Relaxed point defects in Sr7W4O19 (C2/m)

Each is one defect in a periodic cell, named by the atoms that it adds and removes. Nearby atoms may have rearranged, and its site needn't be the most stable one. Unless it was free, the lattice is the bulk crystal's, which may come from another functional.

Co in place of one Sr atom (CoO57Sr20W12, charge +1, atomic moments summing to 3.8 μB), loosely relaxed in r2SCAN:
90
Lattice="-1.4903 0 10.3351 6.8641 -8.3953 0.0038 6.8641 8.3953 0.0038" pbc="T T T"
Sr 6.903 -2.775 0.019
O 6.849 0.013 0.007
O 6.98 -5.741 0.108
O 7.165 5.931 0.052
Sr 2.77 -2.908 0.891
Sr 9.629 -0.009 0.942
Sr 2.691 2.893 0.866
O 2.539 -0.083 1.062
O 9.381 2.772 1.149
O 4.984 -4.269 1.246
O 9.388 -2.816 1.153
O 5.119 4.26 1.165
O 11.894 -1.418 1.298
O 5.033 -1.409 1.386
O 4.953 1.348 1.361
O 11.887 1.385 1.395
W 6.084 -5.589 1.844
W 6.143 5.612 1.809
W 6.101 0.001 1.875
O 7.479 -4.207 2.216
O 7.604 -1.27 2.227
O 7.462 1.433 2.233
O 7.628 4.381 2.169
O 7.542 -6.998 2.441
O 7.403 7.143 2.532
W 1.999 -0.022 2.766
W 8.842 -2.806 2.923
W 8.848 2.783 2.924
Sr 5.22 -2.837 3.521
Sr 5.201 2.8 3.489
O 2.994 4.187 3.532
O 3.049 -4.27 3.573
O 9.927 -1.489 3.595
O 2.961 -1.376 3.552
Sr 12.166 -0.014 3.595
O 2.986 1.274 3.632
O 9.863 1.414 3.574
O 5.661 5.501 3.591
O 5.687 -5.567 3.666
O 5.712 -0.02 3.69
O 7.623 -2.777 4.425
O 7.601 2.874 4.4
Sr 8.078 -5.661 4.717
Sr 8.094 -0.04 4.665
Sr 8.088 5.558 4.683
O 0.645 0.004 5.024
Sr 4.116 -5.637 5.641
Sr 4.149 -0.014 5.626
Sr 4.054 5.562 5.605
O 4.638 -2.85 5.942
O 4.573 2.782 5.934
O 11.403 0.011 5.961
O 2.405 -1.469 6.64
O 6.397 5.324 6.552
O 6.483 -5.409 6.652
Co 0.947 -0.178 6.74
O 6.544 0.043 6.66
O 9.202 -4.29 6.796
O 9.129 -1.361 6.752
O 9.152 1.351 6.759
Sr 6.988 2.796 6.829
O 9.217 4.213 6.837
Sr 6.996 -2.819 6.852
O 2.319 1.336 6.88
W 10.189 -0.018 7.376
W 3.435 -2.856 7.467
W 3.395 2.773 7.474
O 4.643 -6.82 8.117
O 4.743 -1.325 8.095
O 4.713 1.368 8.144
O 4.539 6.805 8.11
O 4.688 4.225 8.242
O 4.629 -4.176 8.294
O 0.292 -1.159 8.263
W 6.089 5.659 8.322
W 6.151 -5.661 8.425
W 6.154 -0.001 8.465
O 0.407 1.43 8.92
O 7.163 -4.22 9.039
O 7.262 -1.349 9.016
O 7.229 1.404 9
O 7.23 4.379 8.996
O 2.748 -2.573 9.156
O 9.743 0.054 9.189
O 2.817 2.775 9.215
Sr 9.459 -2.794 9.401
Sr 2.747 0.034 9.425
Sr 9.475 2.728 9.38
Sr 12.138 0.032 10.226
Sr 5.44 2.783 10.325

Co in place of one Sr atom (CoO57Sr20W12, charge +3, atomic moments summing to 3.7 μB), loosely relaxed in r2SCAN:
90
Lattice="-1.4903 0 10.3351 6.8641 -8.3953 0.0038 6.8641 8.3953 0.0038" pbc="T T T"
O 7.294 -5.984 0.031
Sr 6.849 -2.639 0.008
O 6.887 -0.034 0.018
O 6.906 5.687 0.048
Sr 2.718 -2.855 0.827
Sr 9.513 -0.044 0.927
O 2.551 0.23 0.955
Sr 2.94 2.898 1.01
O 9.419 2.849 1.122
O 5.205 -4.24 1.196
O 9.339 -2.809 1.151
O 12.032 1.426 1.255
O 4.986 4.282 1.324
O 11.895 -1.393 1.351
O 4.906 -1.321 1.383
O 5.075 1.466 1.402
W 6.07 0.014 1.835
W 6.125 5.6 1.841
W 6.163 -5.577 1.921
O 7.735 -4.562 2.177
O 7.434 -1.459 2.246
O 7.632 1.278 2.226
O 7.466 4.193 2.212
O 7.655 6.979 2.283
W 2.052 0.072 2.661
O 7.36 -7.26 2.762
W 8.853 -2.79 2.937
W 8.861 2.809 2.882
O 2.99 1.441 3.448
O 3.001 -4.161 3.486
Sr 5.177 -2.723 3.511
Sr 12.061 -0.024 3.464
Sr 5.314 2.841 3.533
O 5.631 -5.455 3.635
O 9.847 -1.405 3.573
O 9.965 1.502 3.56
O 3.092 4.299 3.587
O 2.94 -1.18 3.687
O 5.715 0.045 3.67
O 5.762 5.712 3.668
O 7.579 -2.963 4.362
O 7.69 2.791 4.436
Sr 8.079 0.086 4.607
Sr 8.109 5.646 4.721
Sr 8.131 -5.581 4.757
Sr 3.994 -5.487 5.557
Sr 4.145 0.078 5.597
O 0.312 0.254 5.637
Sr 4.171 5.553 5.622
O 11.552 0.102 5.935
O 4.688 2.935 5.945
O 4.658 -2.989 5.976
O 6.313 -5.594 6.606
O 9.198 -1.341 6.622
O 6.576 -0.023 6.638
O 2.416 -1.447 6.729
O 2.482 1.508 6.661
O 6.525 5.398 6.651
Co 6.131 -7.631 6.834
O 9.216 -4.193 6.809
Sr 7.046 -2.739 6.78
O 9.243 1.35 6.788
Sr 7.027 2.794 6.838
O 9.225 4.224 6.85
W 3.396 -2.77 7.42
W 3.425 2.852 7.424
W 10.147 -0.068 7.469
O 4.772 -7.11 8.039
O 4.653 6.91 8.017
O 4.769 -1.417 8.089
O 4.755 1.329 8.087
O 0.277 1.179 8.313
O 4.659 4.264 8.288
O 4.7 -4.418 8.362
W 6.15 0.006 8.437
W 6.165 5.582 8.42
W 6.146 -5.515 8.589
O 7.344 -4.257 8.937
O 0.354 -1.471 9.013
O 7.257 -1.385 8.975
Sr 2.446 0.024 8.992
O 7.268 1.347 9.002
O 7.219 4.207 9.022
O 2.883 -2.794 9.188
O 9.663 -0.027 9.196
O 2.789 2.67 9.16
Sr 9.391 2.814 9.432
Sr 9.523 -2.827 9.461
Sr 5.379 2.762 10.321
Sr 5.32 8.286 10.259

Co in place of one Sr atom (CoO57Sr20W12, charge -1, atomic moments summing to 2 μB), loosely relaxed in r2SCAN:
90
Lattice="-1.4903 0 10.3351 6.8641 -8.3953 0.0038 6.8641 8.3953 0.0038" pbc="T T T"
O 6.857 0.018 0.013
O 7.07 5.867 0.021
O 6.859 -5.625 0.06
Sr 2.754 -2.833 0.916
Sr 9.632 -0.002 0.916
Sr 2.679 2.837 0.901
O 2.441 -0.156 1.138
O 9.371 -2.843 1.163
O 9.369 2.747 1.156
O 5.117 4.229 1.204
O 4.925 -4.284 1.324
O 11.817 -1.455 1.301
O 4.917 1.319 1.342
O 5.056 -1.433 1.389
O 11.899 1.359 1.418
W 6.13 5.636 1.825
W 6.089 -5.601 1.866
W 6.087 0.005 1.862
O 7.396 -4.116 2.238
O 7.641 -1.212 2.228
O 7.396 1.49 2.239
O 7.639 4.394 2.186
O 7.618 -6.85 2.288
O 7.339 7.12 2.406
W 8.823 -2.799 2.929
W 1.968 -0.012 2.933
W 8.827 2.794 2.926
Sr 5.226 -2.844 3.523
O 2.988 -1.409 3.543
Sr 5.217 2.812 3.474
O 2.951 4.178 3.54
O 3.043 -4.285 3.603
O 9.933 -1.503 3.612
Sr 12.178 -0.023 3.591
O 3.08 1.303 3.568
O 9.831 1.402 3.562
O 5.648 5.489 3.617
O 5.703 -5.626 3.699
O 5.707 -0.04 3.685
O 7.609 -2.725 4.44
O 7.591 2.874 4.422
O 0.849 0.063 4.581
Sr 8.101 -5.706 4.748
Sr 8.094 -0.046 4.677
Sr 8.077 5.567 4.698
Sr 4.153 0.013 5.65
Sr 4.073 5.556 5.636
Sr 4.13 -5.631 5.663
O 4.666 -2.875 5.928
O 11.425 0.015 5.943
O 4.58 2.746 5.904
O 2.41 -1.513 6.639
O 6.422 5.338 6.554
O 6.518 -5.444 6.671
Co 0.964 -0.147 6.659
O 6.55 0.04 6.662
O 9.203 -4.259 6.785
O 9.144 -1.348 6.751
O 9.171 1.349 6.762
Sr 6.975 2.819 6.848
O 9.225 4.184 6.836
Sr 7.004 -2.819 6.865
O 2.326 1.385 6.862
W 3.427 -2.836 7.433
W 10.221 -0.014 7.388
W 3.402 2.794 7.468
O 4.672 -6.863 8.111
O 4.758 -1.343 8.083
O 4.712 1.342 8.14
O 4.556 6.801 8.083
O 4.664 -4.214 8.249
O 4.69 4.187 8.207
W 6.138 5.694 8.344
W 6.139 -5.635 8.449
O 0.33 -1.213 8.373
W 6.142 0.005 8.47
O 7.189 -4.212 9.042
O 7.263 -1.346 9.03
O 7.241 1.4 9.002
O 7.236 4.361 9.023
O 0.364 1.465 9.073
O 2.804 -2.624 9.172
O 9.764 0.048 9.197
O 2.807 2.756 9.218
Sr 9.495 -2.83 9.414
Sr 2.59 0.047 9.378
Sr 9.508 2.781 9.388
Sr 5.375 -2.797 10.335
Sr 12.208 0.034 10.293
Sr 5.423 2.815 10.307

Co in place of one Sr atom (CoO57Sr20W12, atomic moments summing to 2.9 μB), loosely relaxed in r2SCAN:
90
Lattice="-1.4903 0 10.3351 6.8641 -8.3953 0.0038 6.8641 8.3953 0.0038" pbc="T T T"
Sr 6.877 -2.79 0.009
O 6.838 0.001 0.004
O 7.112 5.9 0.018
O 6.9 -5.661 0.081
Sr 2.76 -2.861 0.913
Sr 9.634 -0.009 0.939
Sr 2.668 2.849 0.901
O 2.475 -0.128 1.147
O 9.374 2.761 1.149
O 9.372 -2.833 1.16
O 5.123 4.24 1.175
O 4.944 -4.277 1.295
O 11.841 -1.444 1.293
O 4.928 1.331 1.35
O 5.041 -1.426 1.398
O 11.889 1.371 1.41
W 6.133 5.627 1.815
W 6.081 -5.595 1.865
W 6.09 0.001 1.87
O 7.42 -4.142 2.234
O 7.625 -1.227 2.229
O 7.42 1.47 2.226
O 7.634 4.392 2.175
O 7.586 -6.896 2.344
O 7.355 7.125 2.443
W 8.828 -2.802 2.928
W 1.964 -0.02 2.903
W 8.838 2.784 2.92
Sr 5.224 -2.848 3.526
Sr 5.209 2.804 3.477
O 2.966 4.18 3.534
O 3.042 -4.283 3.591
O 9.93 -1.496 3.604
O 2.974 -1.402 3.552
Sr 12.186 -0.017 3.595
O 3.042 1.292 3.598
O 9.842 1.4 3.562
O 5.646 5.486 3.598
O 5.692 -5.6 3.693
O 5.708 -0.027 3.689
O 7.616 -2.737 4.438
O 7.596 2.873 4.409
Sr 8.092 -5.683 4.738
O 0.796 0.038 4.695
Sr 8.09 -0.043 4.674
Sr 8.078 5.548 4.679
Sr 4.059 5.566 5.615
Sr 4.128 -5.627 5.657
Sr 4.174 0.018 5.652
O 4.656 -2.898 5.936
O 4.574 2.742 5.914
O 11.43 0.008 5.963
O 6.403 5.334 6.547
O 2.424 -1.502 6.616
Co 0.973 -0.119 6.627
O 6.507 -5.444 6.674
O 9.136 -1.346 6.747
O 6.557 0.06 6.668
O 9.208 -4.27 6.791
O 9.171 1.356 6.765
Sr 6.977 2.81 6.842
O 9.216 4.2 6.845
Sr 6.997 -2.824 6.865
O 2.327 1.367 6.856
W 3.432 -2.846 7.447
W 10.205 -0.013 7.384
W 3.42 2.808 7.482
O 4.666 -6.856 8.123
O 4.766 -1.347 8.063
O 4.703 1.34 8.149
O 4.537 6.767 8.08
O 4.692 4.169 8.214
O 4.641 -4.204 8.274
O 0.314 -1.176 8.304
W 6.136 5.711 8.327
W 6.145 -5.649 8.453
W 6.148 0.003 8.474
O 7.175 -4.213 9.042
O 7.265 -1.344 9.027
O 0.381 1.449 9.04
O 7.234 1.403 9.008
O 7.23 4.384 9.002
O 2.785 -2.582 9.16
O 9.766 0.038 9.196
O 2.792 2.751 9.21
Sr 9.473 -2.814 9.422
Sr 2.665 0.056 9.416
Sr 9.5 2.749 9.393
Sr 12.18 0.038 10.294
Sr 5.44 2.804 10.317

Co in place of one Sr atom (CoO57Sr20W12, charge +2, atomic moments summing to 4.7 μB), loosely relaxed in r2SCAN:
90
Lattice="-1.4903 0 10.3351 6.8641 -8.3953 0.0038 6.8641 8.3953 0.0038" pbc="T T T"
O 7.116 -5.875 0.044
Sr 6.943 -2.764 0.029
O 6.877 0.034 0.033
Sr 6.977 2.769 0.031
O 7.174 5.943 0.09
Sr 2.794 -2.938 0.896
Sr 2.724 2.948 0.898
O 2.533 -0.062 0.962
Sr 9.619 0.009 0.974
O 5.057 -4.313 1.129
O 9.403 -2.803 1.145
O 5.127 4.262 1.144
O 9.379 2.765 1.16
O 11.9 -1.416 1.316
O 11.915 1.38 1.346
O 5.064 -1.415 1.381
O 4.963 1.343 1.405
W 6.138 -5.613 1.811
W 6.143 5.603 1.81
W 6.119 -0.001 1.902
O 7.501 -4.213 2.15
O 7.623 -1.271 2.245
O 7.644 4.392 2.175
O 7.467 1.43 2.275
O 7.565 -6.993 2.45
O 7.383 7.206 2.619
W 2.033 -0.029 2.672
W 8.855 -2.807 2.921
W 8.848 2.803 2.941
Sr 5.231 -2.842 3.509
O 2.963 -1.399 3.463
Sr 5.211 2.798 3.515
O 3.002 4.17 3.501
O 5.687 -5.562 3.605
O 3.068 -4.259 3.57
O 9.938 -1.498 3.6
Sr 12.15 0.002 3.582
O 9.868 1.427 3.581
O 5.669 5.488 3.593
O 5.72 -0.053 3.71
O 2.962 1.225 3.652
O 7.63 -2.821 4.406
O 7.615 2.907 4.415
Sr 8.094 -5.657 4.745
Sr 8.097 -0.043 4.662
Sr 8.082 5.592 4.714
O 0.412 0.074 5.345
Sr 4.066 -5.64 5.607
Sr 4.166 -0.025 5.633
Sr 4.064 5.602 5.61
O 4.591 -2.736 5.936
O 11.326 -0.018 5.932
O 4.582 2.766 5.942
O 6.37 -5.284 6.585
O 6.372 5.298 6.599
O 2.335 -1.402 6.68
O 6.541 0.009 6.67
O 9.097 1.341 6.738
O 9.202 -4.301 6.803
Sr 6.988 -2.811 6.838
O 9.112 -1.379 6.779
O 2.373 1.346 6.786
Sr 6.987 2.807 6.84
O 9.217 4.262 6.819
Co 1.09 0.003 6.935
W 10.151 -0.002 7.358
W 3.455 -2.849 7.504
W 3.475 2.866 7.538
O 4.543 -6.76 8.074
O 4.689 -1.296 8.135
O 4.569 6.793 8.116
O 4.733 1.373 8.155
W 6.124 -5.683 8.349
O 4.634 -4.133 8.294
O 4.614 4.184 8.314
O 0.381 -1.248 8.389
O 0.353 1.265 8.422
W 6.136 5.709 8.358
W 6.158 0.005 8.469
O 7.179 -4.313 9.007
O 7.228 -1.383 9.011
O 7.253 1.382 9.003
O 7.169 4.322 9.02
O 2.708 -2.579 9.155
O 9.732 0.013 9.185
O 2.705 2.617 9.185
Sr 9.443 -2.71 9.403
Sr 9.449 2.721 9.397
Sr 2.855 0.022 9.483
Sr 12.082 0.013 10.214

Co in place of one Sr atom (CoO57Sr20W12, charge +3, atomic moments summing to 3.7 μB), loosely relaxed in HSE06:
90
Lattice="-1.4903 0 10.3351 6.8641 -8.3953 0.0038 6.8641 8.3953 0.0038" pbc="T T T"
O 7.303 -5.978 0.045
Sr 6.841 -2.626 0.005
O 6.882 -0.033 0.017
O 6.912 5.679 0.054
Sr 2.703 -2.857 0.803
Sr 9.491 -0.043 0.898
O 2.537 0.242 0.965
Sr 2.955 2.906 1.013
O 9.408 2.845 1.118
O 5.214 -4.238 1.206
O 9.324 -2.81 1.153
O 12.057 1.431 1.256
O 4.995 4.284 1.335
O 11.91 -1.4 1.352
O 4.91 -1.31 1.388
O 5.082 1.463 1.402
W 6.071 0.017 1.834
W 6.134 5.597 1.837
W 6.16 -5.568 1.934
O 7.739 -4.586 2.177
O 7.432 -1.456 2.238
O 7.626 1.28 2.22
O 7.475 4.202 2.212
O 7.664 6.98 2.273
W 2.042 0.075 2.665
O 7.348 -7.28 2.815
W 8.847 -2.78 2.933
W 8.856 2.809 2.875
Sr 12.022 -0.022 3.447
O 2.982 1.44 3.448
O 2.995 -4.171 3.477
Sr 5.159 -2.706 3.522
O 9.951 1.504 3.542
Sr 5.311 2.835 3.537
O 5.628 -5.446 3.633
O 9.832 -1.399 3.56
O 3.079 4.314 3.585
O 2.917 -1.169 3.702
O 5.72 0.043 3.664
O 5.777 5.718 3.66
O 7.573 -2.959 4.343
O 7.687 2.79 4.419
Sr 8.08 0.098 4.605
Sr 8.116 5.629 4.714
Sr 8.134 -5.562 4.75
Sr 3.999 -5.5 5.555
Sr 4.135 0.089 5.591
Sr 4.177 5.547 5.618
O 0.34 0.216 5.762
O 11.6 0.13 5.936
O 4.673 -2.989 5.992
O 4.697 2.925 5.958
O 6.301 -5.63 6.601
O 9.227 -1.338 6.608
O 6.565 -0.017 6.635
O 2.478 1.524 6.642
O 6.518 5.402 6.649
O 2.427 -1.455 6.724
O 9.229 -4.194 6.805
Sr 7.061 -2.728 6.777
O 9.266 1.339 6.78
Sr 7.042 2.798 6.828
O 9.243 4.222 6.846
Co 6.124 -7.622 6.899
W 3.401 -2.768 7.412
W 3.422 2.852 7.417
W 10.171 -0.07 7.459
O 4.644 6.896 8.032
O 4.785 -7.124 8.071
O 4.765 -1.416 8.085
O 4.731 1.308 8.084
O 0.281 1.202 8.346
O 4.66 4.259 8.281
O 4.709 -4.437 8.363
W 6.135 0.007 8.424
W 6.156 5.58 8.408
W 6.148 -5.52 8.618
O 7.346 -4.262 8.93
O 0.336 -1.479 8.999
O 7.234 -1.378 8.963
Sr 2.438 0.027 9.001
O 7.244 1.347 8.985
O 7.206 4.208 9.01
O 2.895 -2.796 9.177
O 9.656 -0.027 9.171
O 2.806 2.674 9.15
Sr 9.384 2.809 9.427
Sr 9.543 -2.823 9.455
Sr 5.375 2.766 10.312
Sr 5.32 8.278 10.263

Co in place of one Sr atom (CoO57Sr20W12, charge +2, atomic moments summing to 4.7 μB), loosely relaxed in HSE06:
90
Lattice="-1.4903 0 10.3351 6.8641 -8.3953 0.0038 6.8641 8.3953 0.0038" pbc="T T T"
O 7.106 -5.863 0.044
Sr 6.939 -2.766 0.019
O 6.881 0.031 0.031
Sr 6.973 2.763 0.025
O 7.169 5.936 0.095
Sr 2.788 -2.944 0.868
O 2.539 -0.054 0.948
Sr 9.604 0.009 0.945
Sr 2.709 2.955 0.868
O 5.061 -4.313 1.143
O 9.396 -2.798 1.149
O 9.368 2.771 1.161
O 5.133 4.263 1.152
O 11.921 -1.416 1.316
O 11.928 1.385 1.342
O 5.084 -1.41 1.392
O 4.978 1.335 1.415
W 6.143 -5.609 1.807
W 6.147 5.596 1.807
W 6.132 -0.002 1.909
O 7.515 -4.227 2.14
O 7.627 -1.269 2.247
O 7.653 4.409 2.173
O 7.476 1.426 2.267
O 7.57 -7.001 2.442
O 7.386 7.229 2.641
W 2.035 -0.027 2.653
W 8.854 -2.809 2.92
W 8.846 2.801 2.938
O 2.956 -1.394 3.447
Sr 5.215 -2.842 3.512
Sr 5.195 2.791 3.519
O 2.998 4.179 3.504
O 5.7 -5.565 3.594
O 3.061 -4.27 3.573
O 9.926 -1.504 3.603
Sr 12.121 -0.004 3.556
O 9.861 1.431 3.575
O 5.68 5.494 3.584
O 5.731 -0.045 3.707
O 2.931 1.214 3.671
O 7.62 -2.831 4.386
O 7.606 2.905 4.394
Sr 8.096 -5.65 4.744
Sr 8.094 -0.042 4.654
Sr 8.092 5.584 4.708
O 0.305 0.066 5.478
Sr 4.072 -5.631 5.605
Sr 4.155 -0.026 5.639
Sr 4.071 5.592 5.607
O 4.594 -2.736 5.946
O 11.352 -0.009 5.953
O 4.578 2.762 5.955
O 6.368 -5.289 6.591
O 6.373 5.303 6.605
O 2.331 -1.411 6.665
O 6.541 0.007 6.669
O 9.109 1.333 6.722
O 9.209 -4.309 6.813
Sr 6.987 -2.816 6.834
O 9.129 -1.375 6.764
O 2.367 1.338 6.799
Sr 6.989 2.807 6.834
O 9.224 4.263 6.822
Co 1.111 0.004 7.004
W 10.153 -0.002 7.348
W 3.45 -2.842 7.494
W 3.478 2.861 7.54
O 4.537 -6.741 8.078
O 4.689 -1.283 8.126
O 4.568 6.774 8.117
O 4.736 1.367 8.152
W 6.116 -5.676 8.347
O 4.632 -4.121 8.286
O 4.619 4.174 8.307
O 0.375 -1.261 8.419
W 6.137 5.707 8.355
W 6.153 0.004 8.457
O 0.331 1.281 8.452
O 7.166 -4.309 9
O 7.22 -1.378 8.998
O 7.247 1.375 8.991
O 7.159 4.323 9.016
O 2.73 -2.57 9.151
O 9.745 0.011 9.163
O 2.729 2.613 9.189
Sr 9.446 -2.708 9.401
Sr 9.458 2.722 9.396
Sr 2.895 0.022 9.512
Sr 12.092 0.016 10.202

Co in place of one Sr atom (CoO57Sr20W12, charge +1, atomic moments summing to 3.8 μB), loosely relaxed in HSE06:
90
Lattice="-1.4903 0 10.3351 6.8641 -8.3953 0.0038 6.8641 8.3953 0.0038" pbc="T T T"
Sr 6.909 -2.773 0.02
O 6.853 0.014 0.009
O 6.989 -5.745 0.11
O 7.165 5.935 0.053
Sr 2.764 -2.926 0.877
Sr 9.624 -0.009 0.941
Sr 2.682 2.911 0.851
O 2.553 -0.081 1.069
O 4.992 -4.282 1.249
O 9.382 -2.813 1.16
O 9.371 2.771 1.151
O 5.129 4.27 1.162
O 11.908 -1.419 1.294
O 5.055 -1.408 1.398
O 4.967 1.342 1.373
O 11.899 1.387 1.399
W 6.091 -5.593 1.846
W 6.149 5.615 1.803
W 6.11 0.001 1.883
O 7.486 -4.218 2.213
O 7.607 -1.265 2.232
O 7.464 1.431 2.233
O 7.639 4.395 2.162
O 7.541 -7.006 2.447
O 7.399 7.156 2.545
W 2.004 -0.022 2.757
W 8.839 -2.807 2.926
W 8.842 2.788 2.922
Sr 5.217 -2.837 3.521
O 2.958 -1.371 3.549
Sr 5.193 2.799 3.486
O 2.988 4.193 3.531
O 3.04 -4.273 3.572
O 9.92 -1.498 3.599
Sr 12.174 -0.019 3.597
O 2.971 1.268 3.647
O 9.854 1.425 3.57
O 5.67 5.505 3.579
O 5.701 -5.57 3.664
O 5.719 -0.017 3.692
O 7.612 -2.777 4.41
O 7.588 2.881 4.379
Sr 8.075 -5.671 4.72
Sr 8.091 -0.04 4.657
Sr 8.087 5.564 4.679
O 0.646 -0.007 5.075
Sr 4.11 -5.633 5.639
Sr 4.15 -0.018 5.625
Sr 4.053 5.561 5.605
O 4.579 2.779 5.948
O 4.644 -2.845 5.957
O 11.391 0.013 5.968
O 6.394 5.317 6.556
O 6.471 -5.397 6.659
O 2.417 -1.471 6.653
O 9.127 -1.354 6.741
O 6.537 0.042 6.663
O 9.151 1.353 6.749
O 9.21 -4.3 6.801
Sr 6.999 -2.823 6.85
Co 0.965 -0.185 6.753
Sr 6.989 2.801 6.824
O 9.228 4.221 6.839
O 2.334 1.333 6.891
W 10.181 -0.014 7.365
W 3.441 -2.853 7.472
W 3.4 2.771 7.476
O 4.624 -6.8 8.12
O 4.735 -1.314 8.098
O 4.713 1.363 8.148
O 4.531 6.797 8.106
O 4.685 4.219 8.243
O 4.63 -4.172 8.299
O 0.279 -1.187 8.258
W 6.084 5.657 8.318
W 6.138 -5.655 8.424
W 6.147 0.003 8.46
O 0.39 1.432 8.898
O 7.147 -4.219 9.038
O 7.254 -1.34 9.006
O 7.216 1.404 8.99
O 7.215 4.381 8.994
O 2.763 -2.573 9.155
O 9.742 0.054 9.175
O 2.821 2.772 9.211
Sr 9.467 -2.791 9.395
Sr 2.776 0.031 9.432
Sr 9.478 2.717 9.378
Sr 12.125 0.027 10.211
Sr 5.439 2.78 10.322

Co in place of one Sr atom (CoO57Sr20W12, atomic moments summing to 2.9 μB), relaxed in HSE06:
90
Lattice="-1.4903 0 10.3351 6.8641 -8.3953 0.0038 6.8641 8.3953 0.0038" pbc="T T T"
Sr 6.879 -2.79 0.009
O 6.845 0.003 0.007
O 7.109 5.891 0.016
O 6.91 -5.661 0.081
Sr 2.753 -2.863 0.907
Sr 9.629 -0.01 0.935
Sr 2.658 2.848 0.889
O 9.366 -2.828 1.167
O 2.471 -0.123 1.157
O 9.364 2.762 1.157
O 5.134 4.247 1.177
O 4.954 -4.284 1.3
O 11.855 -1.448 1.292
O 5.057 -1.423 1.405
O 4.942 1.324 1.356
O 11.903 1.377 1.415
W 6.139 5.628 1.817
W 6.09 -5.596 1.868
W 6.097 0 1.875
O 7.424 -4.146 2.233
O 7.628 -1.224 2.233
O 7.421 1.467 2.23
O 7.642 4.402 2.171
O 7.587 -6.896 2.344
O 7.355 7.128 2.438
W 8.826 -2.802 2.93
W 1.965 -0.021 2.909
W 8.831 2.788 2.923
Sr 5.223 -2.845 3.528
Sr 5.205 2.802 3.477
O 2.96 4.187 3.534
O 3.034 -4.284 3.591
O 9.923 -1.503 3.608
O 2.969 -1.395 3.553
Sr 12.195 -0.018 3.598
O 3.033 1.29 3.603
O 9.832 1.412 3.564
O 5.656 5.488 3.593
O 5.702 -5.597 3.689
O 5.712 -0.024 3.687
O 7.608 -2.739 4.425
O 7.584 2.88 4.393
Sr 8.094 -5.688 4.731
O 0.815 0.033 4.689
Sr 8.086 -0.046 4.667
Sr 8.077 5.555 4.68
Sr 4.064 5.564 5.62
Sr 4.125 -5.616 5.656
Sr 4.162 0.019 5.655
O 4.656 -2.89 5.95
O 4.582 2.743 5.926
O 11.453 0.004 5.982
O 2.422 -1.488 6.633
Co 0.925 -0.104 6.643
O 6.402 5.329 6.56
O 6.499 -5.442 6.676
O 9.147 -1.337 6.737
O 6.547 0.054 6.669
O 9.217 -4.281 6.794
O 9.182 1.353 6.755
Sr 6.979 2.811 6.839
O 9.224 4.214 6.842
Sr 7 -2.822 6.86
O 2.344 1.367 6.851
W 3.427 -2.833 7.445
W 10.212 -0.009 7.376
W 3.418 2.799 7.479
O 4.651 -6.837 8.125
O 4.76 -1.341 8.071
O 4.699 1.329 8.149
O 4.534 6.755 8.084
O 4.692 4.156 8.214
O 4.639 -4.196 8.272
O 0.314 -1.212 8.328
W 6.125 5.695 8.333
W 6.13 -5.637 8.448
W 6.143 0.004 8.469
O 7.164 -4.212 9.035
O 7.258 -1.34 9.017
O 7.223 1.399 8.998
O 0.366 1.451 9.001
O 7.214 4.372 9.001
O 2.794 -2.589 9.157
O 9.772 0.036 9.179
O 2.797 2.742 9.203
Sr 9.481 -2.814 9.423
Sr 2.676 0.05 9.413
Sr 9.508 2.749 9.396
Sr 12.184 0.034 10.29
Sr 5.438 2.797 10.317

Co in place of one Sr atom (CoO57Sr20W12, charge -1, atomic moments summing to 2 μB), loosely relaxed in HSE06:
90
Lattice="-1.4903 0 10.3351 6.8641 -8.3953 0.0038 6.8641 8.3953 0.0038" pbc="T T T"
O 6.859 0.016 0.012
O 7.061 5.853 0.018
O 6.857 -5.614 0.062
Sr 2.744 -2.834 0.911
Sr 9.624 -0.002 0.914
Sr 2.668 2.841 0.892
O 2.434 -0.153 1.136
O 9.362 -2.839 1.173
O 9.357 2.749 1.164
O 5.129 4.234 1.208
O 4.932 -4.289 1.333
O 11.823 -1.462 1.302
O 4.929 1.314 1.342
O 5.069 -1.432 1.396
O 11.909 1.366 1.425
W 6.135 5.637 1.826
W 6.094 -5.601 1.87
W 6.09 0.004 1.864
O 7.393 -4.113 2.24
O 7.641 -1.205 2.232
O 7.395 1.486 2.24
O 7.643 4.401 2.186
O 7.625 -6.839 2.274
O 7.341 7.119 2.388
W 8.816 -2.8 2.934
W 1.973 -0.01 2.928
W 8.82 2.795 2.929
Sr 5.225 -2.846 3.525
O 2.983 -1.402 3.537
Sr 5.214 2.811 3.472
O 2.94 4.184 3.543
O 3.03 -4.29 3.61
O 9.921 -1.509 3.619
Sr 12.181 -0.024 3.591
O 3.076 1.302 3.56
O 9.817 1.408 3.563
O 5.659 5.494 3.611
O 5.714 -5.627 3.698
O 5.708 -0.035 3.681
O 7.6 -2.72 4.432
O 7.581 2.878 4.409
O 0.85 0.074 4.535
Sr 8.085 -0.048 4.673
Sr 8.074 5.577 4.701
Sr 8.095 -5.721 4.75
Sr 4.078 5.562 5.638
Sr 4.132 -5.631 5.665
Sr 4.152 0.015 5.65
O 4.676 -2.888 5.946
O 4.593 2.756 5.918
O 11.427 0.012 5.956
O 2.433 -1.532 6.636
O 6.42 5.328 6.572
O 6.514 -5.438 6.682
O 9.151 -1.34 6.749
Co 0.956 -0.155 6.662
O 6.543 0.039 6.667
O 9.219 -4.256 6.791
O 9.18 1.346 6.76
O 2.352 1.408 6.84
Sr 6.98 2.818 6.846
O 9.239 4.184 6.844
Sr 7.011 -2.821 6.864
W 3.432 -2.84 7.435
W 10.222 -0.011 7.384
W 3.408 2.797 7.462
O 4.664 -6.851 8.115
O 4.755 -1.34 8.083
O 4.71 1.336 8.139
O 4.553 6.789 8.084
O 4.692 4.181 8.211
O 4.662 -4.211 8.257
O 0.323 -1.25 8.42
W 6.13 5.684 8.35
W 6.13 -5.627 8.452
W 6.136 0.005 8.468
O 7.177 -4.207 9.039
O 7.254 -1.339 9.021
O 7.229 1.395 8.992
O 7.22 4.353 9.023
O 0.351 1.479 9.073
O 2.814 -2.629 9.165
O 9.77 0.045 9.186
O 2.814 2.755 9.203
Sr 9.503 -2.83 9.42
Sr 2.584 0.048 9.357
Sr 9.518 2.777 9.395
Sr 5.376 -2.796 10.337
Sr 12.213 0.029 10.293
Sr 5.421 2.808 10.308
